Relaxed crystal structures

Dy2AuAl6Si4 (R-3m), relaxed in r2SCAN:
{"group": "R-3m", "cell": {"a": 4.171, "c": 50.389}, "sites": [["Dy", "6c", 0, 0, 0.4343], ["Au", "3a", 0, 0, 0], ["Al", "6c", 0, 0, 0.0517], ["Al", "6c", 0, 0, 0.1852], ["Al", "6c", 0, 0, 0.3168], ["Si", "6c", 0, 0, 0.1352], ["Si", "6c", 0, 0, 0.2662]]}

ZrAl3SiC4 (P3m1), relaxed in r2SCAN:
{"group": "P3m1", "cell": {"a": 3.291, "c": 10.904}, "sites": [["Zr", "1c", "2/3", "1/3", 0], ["C", "1a", 0, 0, 0.1341], ["Al", "1b", "1/3", "2/3", 0.205], ["C", "1b", "1/3", "2/3", 0.3917], ["Si", "1a", 0, 0, 0.4352], ["Al", "1b", "1/3", "2/3", 0.6225], ["C", "1a", 0, 0, 0.6112], ["Al", "1a", 0, 0, 0.7979], ["C", "1b", "1/3", "2/3", 0.8537]]}

Al4Si7P5 (P-4m2), relaxed in r2SCAN:
{"group": "P-4m2", "cell": {"a": 3.866, "c": 21.473}, "sites": [["P", "1a", 0, 0, 0], ["Al", "2g", 0, 0.5, 0.0635], ["P", "2f", 0.5, 0.5, 0.1276], ["Al", "2g", 0.5, 0, 0.1902], ["P", "2e", 0, 0, 0.2545], ["Si", "2g", 0, 0.5, 0.3134], ["Si", "2f", 0.5, 0.5, 0.3749], ["Si", "2g", 0.5, 0, 0.4373], ["Si", "1d", 0, 0, 0.5]]}

Al4Si9P3 (P-4m2), relaxed in r2SCAN:
{"group": "P-4m2", "cell": {"a": 3.835, "c": 22.425}, "sites": [["P", "1a", 0, 0, 0], ["Al", "2g", 0, 0.5, 0.0616], ["P", "2f", 0.5, 0.5, 0.1234], ["Al", "2g", 0.5, 0, 0.185], ["Si", "2e", 0, 0, 0.2567], ["Si", "2g", 0, 0.5, 0.3166], ["Si", "2f", 0.5, 0.5, 0.3784], ["Si", "2g", 0.5, 0, 0.4391], ["Si", "1d", 0, 0, 0.5]]}

Ga2Al4Si5P5 (P-4m2), relaxed in r2SCAN:
{"group": "P-4m2", "cell": {"a": 3.839, "c": 22.324}, "sites": [["P", "1a", 0, 0, 0], ["Al", "2g", 0, 0.5, 0.0618], ["P", "2f", 0.5, 0.5, 0.1236], ["Al", "2g", 0.5, 0, 0.1853], ["P", "2e", 0, 0, 0.2473], ["Ga", "2g", 0, 0.5, 0.3089], ["Si", "2f", 0.5, 0.5, 0.3779], ["Si", "2g", 0.5, 0, 0.4381], ["Si", "1d", 0, 0, 0.5]]}

Ga2Al4Si5P5 (R3m), relaxed in r2SCAN:
{"group": "R3m", "cell": {"a": 3.864, "c": 76.276}, "sites": [["Ga", "3a", 0, 0, 0], ["P", "3a", 0, 0, 0.3439], ["Al", "3a", 0, 0, 0.3748], ["P", "3a", 0, 0, 0.7186], ["Al", "3a", 0, 0, 0.7496], ["P", "3a", 0, 0, 0.0934], ["Al", "3a", 0, 0, 0.1244], ["P", "3a", 0, 0, 0.4682], ["Al", "3a", 0, 0, 0.4992], ["P", "3a", 0, 0, 0.843], ["Ga", "3a", 0, 0, 0.8738], ["Si", "3a", 0, 0, 0.2195], ["Si", "3a", 0, 0, 0.25], ["Si", "3a", 0, 0, 0.5938], ["Si", "3a", 0, 0, 0.6247], ["Si", "3a", 0, 0, 0.9681]]}

Al4Ge4Si3As5 (P-4m2), relaxed in r2SCAN:
{"group": "P-4m2", "cell": {"a": 4.024, "c": 22.22}, "sites": [["As", "1a", 0, 0, 0], ["Al", "2g", 0, 0.5, 0.0637], ["As", "2f", 0.5, 0.5, 0.1277], ["Al", "2g", 0.5, 0, 0.191], ["As", "2e", 0, 0, 0.2549], ["Ge", "2g", 0, 0.5, 0.3191], ["Ge", "2f", 0.5, 0.5, 0.3822], ["Si", "2g", 0.5, 0, 0.4425], ["Si", "1d", 0, 0, 0.5]]}

Ga3Al4Si3As6 (R3m), relaxed in r2SCAN:
{"group": "R3m", "cell": {"a": 3.976, "c": 78.339}, "sites": [["Ga", "3a", 0, 0, 0], ["As", "3a", 0, 0, 0.3444], ["Al", "3a", 0, 0, 0.3756], ["As", "3a", 0, 0, 0.7196], ["Al", "3a", 0, 0, 0.751], ["As", "3a", 0, 0, 0.095], ["Al", "3a", 0, 0, 0.1263], ["As", "3a", 0, 0, 0.4703], ["Al", "3a", 0, 0, 0.5016], ["As", "3a", 0, 0, 0.8455], ["Ga", "3a", 0, 0, 0.8768], ["As", "3a", 0, 0, 0.2211], ["Ga", "3a", 0, 0, 0.2523], ["Si", "3a", 0, 0, 0.5964], ["Si", "3a", 0, 0, 0.6263], ["Si", "3a", 0, 0, 0.9691]]}

Al4Si9P3 (P-4m2), relaxed in PBEsol:
{"group": "P-4m2", "cell": {"a": 3.833, "c": 22.378}, "sites": [["P", "1a", 0, 0, 0], ["Al", "2g", 0, 0.5, 0.0617], ["P", "2f", 0.5, 0.5, 0.1237], ["Al", "2g", 0.5, 0, 0.1854], ["Si", "2e", 0, 0, 0.2567], ["Si", "2g", 0, 0.5, 0.3166], ["Si", "2f", 0.5, 0.5, 0.3784], ["Si", "2g", 0.5, 0, 0.4391], ["Si", "1d", 0, 0, 0.5]]}

Li2Al7Si3As4 (I-4m2), relaxed in r2SCAN:
{"group": "I-4m2", "cell": {"a": 4.068, "c": 40.22}, "sites": [["Si", "2a", 0, 0, 0], ["Al", "4f", 0, 0.5, 0.0381], ["Li", "4f", 0.5, 0, 0.0381], ["Si", "4e", 0.5, 0.5, 0.0753], ["Al", "4f", 0.5, 0, 0.1106], ["As", "4e", 0, 0, 0.1457], ["Al", "4f", 0, 0.5, 0.1803], ["As", "4e", 0.5, 0.5, 0.2152], ["Al", "2d", 0, 0.5, 0.75]]}

Al4Ge7Si2As3 (P-4m2), relaxed in PBEsol:
{"group": "P-4m2", "cell": {"a": 3.959, "c": 23.01}, "sites": [["As", "1a", 0, 0, 0], ["Al", "2g", 0, 0.5, 0.0625], ["As", "2f", 0.5, 0.5, 0.1253], ["Al", "2g", 0.5, 0, 0.1879], ["Ge", "2e", 0, 0, 0.2559], ["Si", "2g", 0, 0.5, 0.3148], ["Ge", "2f", 0.5, 0.5, 0.3755], ["Ge", "2g", 0.5, 0, 0.4376], ["Ge", "1d", 0, 0, 0.5]]}

Al3Ge5Si2As2 (P-4m2), relaxed in r2SCAN:
{"group": "P-4m2", "cell": {"a": 3.948, "c": 17.337}, "sites": [["Al", "1a", 0, 0, 0], ["As", "2g", 0, 0.5, 0.0835], ["Al", "2f", 0.5, 0.5, 0.1667], ["Ge", "2g", 0.5, 0, 0.2575], ["Si", "2e", 0, 0, 0.3359], ["Ge", "2g", 0, 0.5, 0.4169], ["Ge", "1c", 0.5, 0.5, 0.5]]}

Al3Ge5Si2As2 (Pmm2), relaxed in r2SCAN:
{"group": "Pmm2", "cell": {"a": 3.943, "b": 3.946, "c": 17.338}, "sites": [["Al", "1a", 0, 0, 0], ["As", "1b", 0, 0.5, 0.0835], ["Al", "1d", 0.5, 0.5, 0.1667], ["Ge", "1c", 0.5, 0, 0.2571], ["Ge", "1a", 0, 0, 0.3394], ["Si", "1b", 0, 0.5, 0.4203], ["Si", "1d", 0.5, 0.5, 0.4965], ["Ge", "1c", 0.5, 0, 0.5762], ["Ge", "1a", 0, 0, 0.6611], ["Ge", "1b", 0, 0.5, 0.7428], ["Al", "1d", 0.5, 0.5, 0.8333], ["As", "1c", 0.5, 0, 0.9165]]}

Al3Ge5Si2As2 (P3m1), relaxed in r2SCAN:
{"group": "P3m1", "cell": {"a": 3.973, "c": 19.738}, "sites": [["Al", "1a", 0, 0, 0], ["As", "1b", "1/3", "2/3", 0.0429], ["Al", "1b", "1/3", "2/3", 0.167], ["As", "1c", "2/3", "1/3", 0.2098], ["Al", "1c", "2/3", "1/3", 0.3338], ["Ge", "1a", 0, 0, 0.3827], ["Si", "1a", 0, 0, 0.5026], ["Ge", "1b", "1/3", "2/3", 0.5434], ["Ge", "1b", "1/3", "2/3", 0.6679], ["Ge", "1c", "2/3", "1/3", 0.7115], ["Si", "1c", "2/3", "1/3", 0.8331], ["Ge", "1a", 0, 0, 0.8732]]}
